Relaxed structures from a DFT study of Ta(N(CH3)2)(NH3) adsorbed on N-terminated ε-TaN(10-11)

They can include metastable forms and reference structures, such as a clean host or a free molecule. Learned potentials proposed many of the starting structures, and made any amorphous part.

A slab (C2H9N50Ta49), relaxed in rev-vdW-DF2 with the first 56 atoms held:
110
Lattice="10.7408 0 0 0 10.4199 0 0 0 27.5" pbc="T T F"
N 3.712 1.023 6
N 9.083 3.628 6
N 3.712 6.233 6
N 9.083 8.838 6
Ta 5.541 0 6.553
Ta 0.17 2.605 6.553
Ta 5.541 5.21 6.553
Ta 0.17 7.815 6.553
Ta 2.224 0 6.961
N 7.594 0.559 6.961
Ta 7.594 2.605 6.961
N 2.224 3.164 6.961
Ta 2.224 5.21 6.961
N 7.594 5.769 6.961
Ta 7.594 7.815 6.961
N 2.224 8.374 6.961
Ta 9.648 0 7.369
Ta 4.277 2.605 7.369
Ta 9.648 5.21 7.369
Ta 4.277 7.815 7.369
N 0.735 1.023 7.922
N 6.106 3.628 7.922
N 0.735 6.233 7.922
N 6.106 8.838 7.922
N 5.292 1.023 8.447
N 10.662 3.628 8.447
N 5.292 6.233 8.447
N 10.662 8.838 8.447
Ta 7.12 0 9
Ta 1.75 2.605 9
Ta 7.12 5.21 9
Ta 1.75 7.815 9
Ta 3.803 0 9.408
N 9.174 0.559 9.408
Ta 9.174 2.605 9.408
N 3.803 3.164 9.408
Ta 3.803 5.21 9.408
N 9.174 5.769 9.408
Ta 9.174 7.815 9.408
N 3.803 8.374 9.408
Ta 0.486 0 9.816
Ta 5.857 2.605 9.816
Ta 0.486 5.21 9.816
Ta 5.857 7.815 9.816
N 2.315 1.023 10.369
N 7.685 3.628 10.369
N 2.315 6.233 10.369
N 7.685 8.838 10.369
N 6.872 1.023 10.894
N 1.501 3.628 10.894
N 6.872 6.233 10.894
N 1.501 8.838 10.894
Ta 8.7 0 11.447
Ta 3.33 2.605 11.447
Ta 8.7 5.21 11.447
Ta 3.33 7.815 11.447
N 0.021 0.562 11.843
N 5.378 8.363 11.847
Ta 0.018 2.596 11.855
N 5.382 3.147 11.861
Ta 5.396 5.185 11.851
N 0.013 5.77 11.86
Ta 0.021 7.812 11.864
Ta 5.385 10.406 11.85
Ta 7.436 2.612 12.267
Ta 2.072 5.209 12.267
Ta 7.429 7.807 12.262
Ta 2.075 10.409 12.278
N 3.901 1.015 12.8
N 9.273 3.631 12.806
N 3.913 6.219 12.787
N 9.253 8.838 12.785
N 8.401 1.012 13.336
N 3.038 3.602 13.331
N 8.417 6.22 13.347
N 3.053 8.794 13.342
Ta 10.271 0.033 13.886
Ta 4.984 2.589 13.942
Ta 10.344 5.241 13.941
Ta 4.98 7.801 13.915
N 1.621 0.588 14.312
Ta 1.492 2.632 14.283
N 7.005 3.188 14.327
Ta 6.871 5.2 14.276
N 1.653 5.791 14.336
Ta 1.53 7.803 14.308
N 6.99 8.369 14.343
Ta 6.864 10.393 14.264
Ta 9.1 2.642 14.608
Ta 3.727 5.23 14.592
Ta 9.061 7.873 14.589
Ta 3.706 10.37 14.681
N 5.412 0.965 15.148
N 0.008 3.62 15.165
N 5.376 6.177 15.171
N 10.707 8.845 15.332
Ta 1.179 10.132 16.168
N 3.193 10.38 16.857
H 4.105 8.502 17.138
H 1.898 1.618 17.278
H 3.614 2.03 17.254
C 2.927 1.219 17.552
C 4.037 9.475 17.642
H 5.057 9.887 17.747
H 0.624 8.193 18.073
N 0.535 9.211 18.196
H 10.279 9.404 18.345
H 2.936 1.087 18.65
H 3.616 9.327 18.66
H 1.033 9.465 19.054

A slab (C2H9N50Ta49), relaxed in rev-vdW-DF2 with the first 56 atoms held:
110
Lattice="10.7408 0 0 0 10.4199 0 0 0 27.5" pbc="T T F"
N 3.712 1.023 6
N 9.083 3.628 6
N 3.712 6.233 6
N 9.083 8.838 6
Ta 5.541 0 6.553
Ta 0.17 2.605 6.553
Ta 5.541 5.21 6.553
Ta 0.17 7.815 6.553
Ta 2.224 0 6.961
N 7.594 0.559 6.961
Ta 7.594 2.605 6.961
N 2.224 3.164 6.961
Ta 2.224 5.21 6.961
N 7.594 5.769 6.961
Ta 7.594 7.815 6.961
N 2.224 8.374 6.961
Ta 9.648 0 7.369
Ta 4.277 2.605 7.369
Ta 9.648 5.21 7.369
Ta 4.277 7.815 7.369
N 0.735 1.023 7.922
N 6.106 3.628 7.922
N 0.735 6.233 7.922
N 6.106 8.838 7.922
N 5.292 1.023 8.447
N 10.662 3.628 8.447
N 5.292 6.233 8.447
N 10.662 8.838 8.447
Ta 7.12 0 9
Ta 1.75 2.605 9
Ta 7.12 5.21 9
Ta 1.75 7.815 9
Ta 3.803 0 9.408
N 9.174 0.559 9.408
Ta 9.174 2.605 9.408
N 3.803 3.164 9.408
Ta 3.803 5.21 9.408
N 9.174 5.769 9.408
Ta 9.174 7.815 9.408
N 3.803 8.374 9.408
Ta 0.486 0 9.816
Ta 5.857 2.605 9.816
Ta 0.486 5.21 9.816
Ta 5.857 7.815 9.816
N 2.315 1.023 10.369
N 7.685 3.628 10.369
N 2.315 6.233 10.369
N 7.685 8.838 10.369
N 6.872 1.023 10.894
N 1.501 3.628 10.894
N 6.872 6.233 10.894
N 1.501 8.838 10.894
Ta 8.7 0 11.447
Ta 3.33 2.605 11.447
Ta 8.7 5.21 11.447
Ta 3.33 7.815 11.447
N 5.378 3.153 11.847
N 0.021 5.772 11.843
N 0.013 0.56 11.86
Ta 0.021 2.602 11.864
Ta 5.385 5.196 11.85
Ta 0.018 7.806 11.855
N 5.382 8.356 11.861
Ta 5.396 10.395 11.851
Ta 2.072 -0.001 12.267
Ta 7.429 2.597 12.262
Ta 2.075 5.199 12.279
Ta 7.436 7.822 12.267
N 3.913 1.009 12.787
N 9.253 3.628 12.785
N 3.901 6.225 12.8
N 9.273 8.84 12.806
N 8.417 1.01 13.347
N 3.053 3.584 13.342
N 8.401 6.222 13.336
N 3.038 8.811 13.331
Ta 10.344 0.031 13.941
Ta 4.98 2.591 13.915
Ta 10.271 5.243 13.886
Ta 4.984 7.799 13.942
N 1.653 0.581 14.337
Ta 1.53 2.593 14.308
N 6.99 3.159 14.343
Ta 6.865 5.183 14.264
N 1.621 5.798 14.313
Ta 1.492 7.842 14.283
N 7.005 8.398 14.327
Ta 6.871 10.41 14.276
Ta 3.726 0.02 14.592
Ta 9.061 2.663 14.588
Ta 9.1 7.852 14.608
Ta 3.706 5.159 14.68
N 5.413 6.175 15.148
N 5.376 0.967 15.171
N 0.008 8.83 15.165
N 10.707 3.636 15.332
Ta 1.182 4.919 16.168
N 3.197 5.161 16.858
H 4.106 3.28 17.133
H 1.911 6.826 17.28
H 3.628 7.227 17.262
C 4.04 4.252 17.64
C 2.936 6.419 17.556
H 5.06 4.663 17.747
H 0.619 2.978 18.069
N 0.539 3.996 18.197
H 10.286 4.197 18.353
H 3.618 4.102 18.657
H 2.942 6.285 18.653
H 1.045 4.242 19.053

A slab (C2H9N50Ta49), relaxed in rev-vdW-DF2 with the first 56 atoms held:
110
Lattice="10.7408 0 0 0 10.4199 0 0 0 27.5" pbc="T T F"
N 3.712 1.023 6
N 9.083 3.628 6
N 3.712 6.233 6
N 9.083 8.838 6
Ta 5.541 0 6.553
Ta 0.17 2.605 6.553
Ta 5.541 5.21 6.553
Ta 0.17 7.815 6.553
Ta 2.224 0 6.961
N 7.594 0.559 6.961
Ta 7.594 2.605 6.961
N 2.224 3.164 6.961
Ta 2.224 5.21 6.961
N 7.594 5.769 6.961
Ta 7.594 7.815 6.961
N 2.224 8.374 6.961
Ta 9.648 0 7.369
Ta 4.277 2.605 7.369
Ta 9.648 5.21 7.369
Ta 4.277 7.815 7.369
N 0.735 1.023 7.922
N 6.106 3.628 7.922
N 0.735 6.233 7.922
N 6.106 8.838 7.922
N 5.292 1.023 8.447
N 10.662 3.628 8.447
N 5.292 6.233 8.447
N 10.662 8.838 8.447
Ta 7.12 0 9
Ta 1.75 2.605 9
Ta 7.12 5.21 9
Ta 1.75 7.815 9
Ta 3.803 0 9.408
N 9.174 0.559 9.408
Ta 9.174 2.605 9.408
N 3.803 3.164 9.408
Ta 3.803 5.21 9.408
N 9.174 5.769 9.408
Ta 9.174 7.815 9.408
N 3.803 8.374 9.408
Ta 0.486 0 9.816
Ta 5.857 2.605 9.816
Ta 0.486 5.21 9.816
Ta 5.857 7.815 9.816
N 2.315 1.023 10.369
N 7.685 3.628 10.369
N 2.315 6.233 10.369
N 7.685 8.838 10.369
N 6.872 1.023 10.894
N 1.501 3.628 10.894
N 6.872 6.233 10.894
N 1.501 8.838 10.894
Ta 8.7 0 11.447
Ta 3.33 2.605 11.447
Ta 8.7 5.21 11.447
Ta 3.33 7.815 11.447
Ta 0.027 2.58 11.849
N 5.389 8.381 11.838
N 0.01 0.542 11.862
N 5.383 3.16 11.857
Ta 5.393 5.202 11.861
N 0.013 5.764 11.856
Ta 0.012 7.807 11.857
Ta 5.387 10.415 11.853
Ta 2.06 0.002 12.268
Ta 7.442 2.601 12.265
Ta 2.066 5.207 12.273
Ta 7.443 7.807 12.266
N 3.895 1.025 12.804
N 9.289 3.613 12.786
N 3.899 6.239 12.792
N 9.262 8.838 12.797
N 8.407 0.995 13.335
N 3.05 3.619 13.35
N 8.439 6.188 13.337
N 3.027 8.827 13.334
Ta 4.968 2.642 13.938
Ta 10.362 5.188 13.928
Ta 4.914 7.87 13.887
Ta 10.342 10.396 13.94
Ta 6.855 0.039 14.291
N 1.621 0.578 14.323
Ta 1.511 2.59 14.274
N 7.024 3.175 14.329
Ta 6.91 5.183 14.268
N 1.647 5.783 14.339
Ta 1.491 7.794 14.288
N 6.969 8.403 14.264
Ta 3.718 0.036 14.599
Ta 9.103 2.628 14.59
Ta 3.766 5.279 14.593
Ta 9.061 7.764 14.673
N 5.368 1.023 15.161
N 0.017 3.563 15.168
N 10.739 8.754 15.172
N 5.422 6.274 15.31
Ta 6.624 7.714 16.181
N 6.637 9.29 17.444
H 7.86 5.708 17.537
H 4.533 9.296 17.609
H 8.735 9.54 17.572
H 5.3 0.485 17.742
H 7.791 0.619 17.761
H 6.256 5.411 17.818
N 6.975 6.145 17.826
C 5.409 9.836 18.006
C 7.813 9.957 17.998
H 7.081 6.494 18.783
H 5.405 9.743 19.109
H 7.838 9.854 19.102

A slab (C2H9N50Ta49), relaxed in rev-vdW-DF2 with the first 56 atoms held:
110
Lattice="10.7408 0 0 0 10.4199 0 0 0 27.5" pbc="T T F"
N 3.712 1.023 6
N 9.083 3.628 6
N 3.712 6.233 6
N 9.083 8.838 6
Ta 5.541 0 6.553
Ta 0.17 2.605 6.553
Ta 5.541 5.21 6.553
Ta 0.17 7.815 6.553
Ta 2.224 0 6.961
N 7.594 0.559 6.961
Ta 7.594 2.605 6.961
N 2.224 3.164 6.961
Ta 2.224 5.21 6.961
N 7.594 5.769 6.961
Ta 7.594 7.815 6.961
N 2.224 8.374 6.961
Ta 9.648 0 7.369
Ta 4.277 2.605 7.369
Ta 9.648 5.21 7.369
Ta 4.277 7.815 7.369
N 0.735 1.023 7.922
N 6.106 3.628 7.922
N 0.735 6.233 7.922
N 6.106 8.838 7.922
N 5.292 1.023 8.447
N 10.662 3.628 8.447
N 5.292 6.233 8.447
N 10.662 8.838 8.447
Ta 7.12 0 9
Ta 1.75 2.605 9
Ta 7.12 5.21 9
Ta 1.75 7.815 9
Ta 3.803 0 9.408
N 9.174 0.559 9.408
Ta 9.174 2.605 9.408
N 3.803 3.164 9.408
Ta 3.803 5.21 9.408
N 9.174 5.769 9.408
Ta 9.174 7.815 9.408
N 3.803 8.374 9.408
Ta 0.486 0 9.816
Ta 5.857 2.605 9.816
Ta 0.486 5.21 9.816
Ta 5.857 7.815 9.816
N 2.315 1.023 10.369
N 7.685 3.628 10.369
N 2.315 6.233 10.369
N 7.685 8.838 10.369
N 6.872 1.023 10.894
N 1.501 3.628 10.894
N 6.872 6.233 10.894
N 1.501 8.838 10.894
Ta 8.7 0 11.447
Ta 3.33 2.605 11.447
Ta 8.7 5.21 11.447
Ta 3.33 7.815 11.447
Ta 0.027 2.58 11.849
N 5.389 8.381 11.838
N 0.01 0.542 11.862
N 5.383 3.16 11.857
Ta 5.394 5.202 11.861
N 0.012 5.765 11.856
Ta 0.012 7.807 11.857
Ta 5.388 10.415 11.853
Ta 2.06 0.002 12.268
Ta 7.442 2.601 12.265
Ta 2.066 5.207 12.273
Ta 7.443 7.807 12.266
N 3.894 1.025 12.804
N 9.289 3.613 12.786
N 3.899 6.238 12.792
N 9.262 8.838 12.798
N 8.407 0.995 13.335
N 3.05 3.618 13.35
N 8.439 6.188 13.338
N 3.027 8.827 13.333
Ta 4.967 2.642 13.938
Ta 10.362 5.188 13.928
Ta 4.913 7.869 13.886
Ta 10.342 10.396 13.941
Ta 6.855 0.038 14.29
N 1.621 0.578 14.323
Ta 1.511 2.59 14.274
N 7.024 3.175 14.329
Ta 6.91 5.182 14.266
N 1.646 5.783 14.339
Ta 1.491 7.794 14.288
N 6.968 8.402 14.265
Ta 3.718 0.035 14.599
Ta 9.103 2.628 14.59
Ta 3.765 5.278 14.592
Ta 9.06 7.764 14.674
N 5.368 1.022 15.161
N 0.016 3.563 15.168
N 10.74 8.753 15.172
N 5.423 6.272 15.31
Ta 6.621 7.711 16.182
N 6.608 9.277 17.454
H 7.881 5.727 17.559
H 4.502 9.243 17.591
H 8.698 9.564 17.607
H 5.237 0.446 17.738
H 7.726 0.627 17.784
H 6.278 5.389 17.794
N 6.978 6.14 17.825
C 5.363 9.798 18
C 7.764 9.965 18.021
H 7.048 6.487 18.787
H 5.346 9.704 19.104
H 7.778 9.862 19.125

A slab (C2H9N50Ta49), relaxed in rev-vdW-DF2 with the first 56 atoms held:
110
Lattice="10.7408 0 0 0 10.4199 0 0 0 27.5" pbc="T T F"
N 3.712 1.023 6
N 9.083 3.628 6
N 3.712 6.233 6
N 9.083 8.838 6
Ta 5.541 0 6.553
Ta 0.17 2.605 6.553
Ta 5.541 5.21 6.553
Ta 0.17 7.815 6.553
Ta 2.224 0 6.961
N 7.594 0.559 6.961
Ta 7.594 2.605 6.961
N 2.224 3.164 6.961
Ta 2.224 5.21 6.961
N 7.594 5.769 6.961
Ta 7.594 7.815 6.961
N 2.224 8.374 6.961
Ta 9.648 0 7.369
Ta 4.277 2.605 7.369
Ta 9.648 5.21 7.369
Ta 4.277 7.815 7.369
N 0.735 1.023 7.922
N 6.106 3.628 7.922
N 0.735 6.233 7.922
N 6.106 8.838 7.922
N 5.292 1.023 8.447
N 10.662 3.628 8.447
N 5.292 6.233 8.447
N 10.662 8.838 8.447
Ta 7.12 0 9
Ta 1.75 2.605 9
Ta 7.12 5.21 9
Ta 1.75 7.815 9
Ta 3.803 0 9.408
N 9.174 0.559 9.408
Ta 9.174 2.605 9.408
N 3.803 3.164 9.408
Ta 3.803 5.21 9.408
N 9.174 5.769 9.408
Ta 9.174 7.815 9.408
N 3.803 8.374 9.408
Ta 0.486 0 9.816
Ta 5.857 2.605 9.816
Ta 0.486 5.21 9.816
Ta 5.857 7.815 9.816
N 2.315 1.023 10.369
N 7.685 3.628 10.369
N 2.315 6.233 10.369
N 7.685 8.838 10.369
N 6.872 1.023 10.894
N 1.501 3.628 10.894
N 6.872 6.233 10.894
N 1.501 8.838 10.894
Ta 8.7 0 11.447
Ta 3.33 2.605 11.447
Ta 8.7 5.21 11.447
Ta 3.33 7.815 11.447
N 0.019 5.776 11.838
Ta 5.398 10.395 11.849
N 0.012 0.555 11.857
Ta 0.023 2.597 11.861
N 5.383 3.16 11.856
Ta 5.382 5.202 11.857
Ta 0.017 7.81 11.853
N 5.38 8.357 11.862
Ta 7.436 2.602 12.273
Ta 2.073 5.202 12.266
Ta 7.43 7.817 12.268
Ta 2.072 10.416 12.265
N 3.919 1.008 12.786
N 9.269 3.634 12.792
N 3.892 6.234 12.797
N 9.265 8.84 12.804
N 8.421 1.013 13.35
N 3.069 3.583 13.337
N 8.397 6.222 13.334
N 3.037 8.81 13.335
Ta 10.338 0.037 13.938
Ta 4.992 2.583 13.928
Ta 10.284 5.264 13.887
Ta 4.972 7.791 13.941
N 1.653 0.57 14.329
Ta 1.54 2.578 14.267
N 7.017 3.178 14.339
Ta 6.861 5.189 14.288
N 1.598 5.797 14.264
Ta 1.484 7.853 14.291
N 6.991 8.393 14.323
Ta 6.881 10.405 14.274
Ta 3.732 0.023 14.59
Ta 9.136 2.674 14.592
Ta 9.088 7.851 14.599
Ta 3.69 5.159 14.674
N 5.387 0.958 15.168
N 5.369 6.149 15.172
N 10.738 8.837 15.161
N 0.053 3.668 15.31
Ta 1.252 5.109 16.182
N 1.257 6.682 17.448
H 2.503 3.123 17.559
H 9.892 6.663 17.603
H 3.351 6.954 17.59
H 10.638 8.281 17.732
H 0.899 2.795 17.803
N 1.604 3.542 17.829
H 2.39 8.445 17.766
C 0.02 7.215 18.001
C 2.422 7.363 18.007
H 1.68 3.891 18.789
H 0.012 7.128 19.105
H 2.441 7.263 19.111
